Computed properties of PoHgSe2 (C2/m)

The starting structure is a guess, made by putting other elements into another crystal's structure, with its cell estimated from like compounds, by learned potentials and a fit to DFT's volumes.

Structure relaxed by HSE06+D3 in the program VASP. Relaxed separately: r2SCAN+D3(BJ) (our DFT code) and the machine-learned potential PET-MAD-S 1.6+D3(BJ).

Computing times, on virtual CPUs of a shared AMD EPYC server
Method | k-points | One run
HSE06+D3 (VASP) | 4×4×2 | not given
r2SCAN+D3(BJ) (our DFT code) | 8×8×4 | 75 s on 1 CPU
revTPSS (VASP) | 8×8×4 | not given
MGGAC (VASP) | 8×8×4 | not given
HSEsol (VASP) | 4×4×2 | not given
PET-MAD-S 1.6+D3(BJ) | n/a | under 1 s on 1 CPU
One run is the wall time to compute the 4-atom cell from scratch, at fixed geometry with those k-points, plus any analysis of its bands, orbitals and charges, which differs between methods. Semilocal runs correct the energies, forces and stresses of HSE06+D3 (VASP) and HSEsol (VASP) for a coarse k-mesh, and a single run's time leaves them out.

Spin-orbit coupling is left out of the properties listed below, though the crystal holds Hg. Spin-orbit coupling splits the 6p bands of Po by 2 eV or more, so the gaps, masses and densities of states of a method without it are rough. HSE06+D3 (VASP): In tests on layered crystals, this functional mostly had a layer's own lattice within 1%, but put the layers 2 to 3% too far apart. The HSE06+D3 k-mesh is coarse, which can put its gap about 0.05 eV off.

{"space_group": "C2/m (No. 12)", "abc_angstrom": [8.027, 4.065, 7.494], "angles": [90, 107.96, 90], "sites": [["Se", "4i", 0.166, 0, 0.7654], ["Hg", "2a", 0, 0, 0], ["Po", "2d", 0, 0.5, 0.5]]}

Po has 4 Se at 2.87 Å.

Property | HSE06+D3 | r2SCAN+D3(BJ) | PET-MAD-S 1.6+D3(BJ)
Band gap (eV) | 0.92 | 0.49 | n/a
Formation energy (eV/atom) | n/a | −0.181 | −0.160
Volume per atom (Å³) | 29.07 | 28.64 | 28.81
Bulk modulus (GPa) | n/a | n/a | 30
Harmonic-mean electron mass (m_e) | n/a | 0.469 | n/a
Harmonic-mean hole mass (m_e) | 0.50 | 0.55 | n/a

In HSE06+D3 the gap is indirect; the conduction edge is mainly Se p and Po p. rVV10 in our DFT code disagrees on the band gap, giving 0.05 eV.

At 0 K, rVV10 in our DFT code finds no imaginary vibration at the zone centre.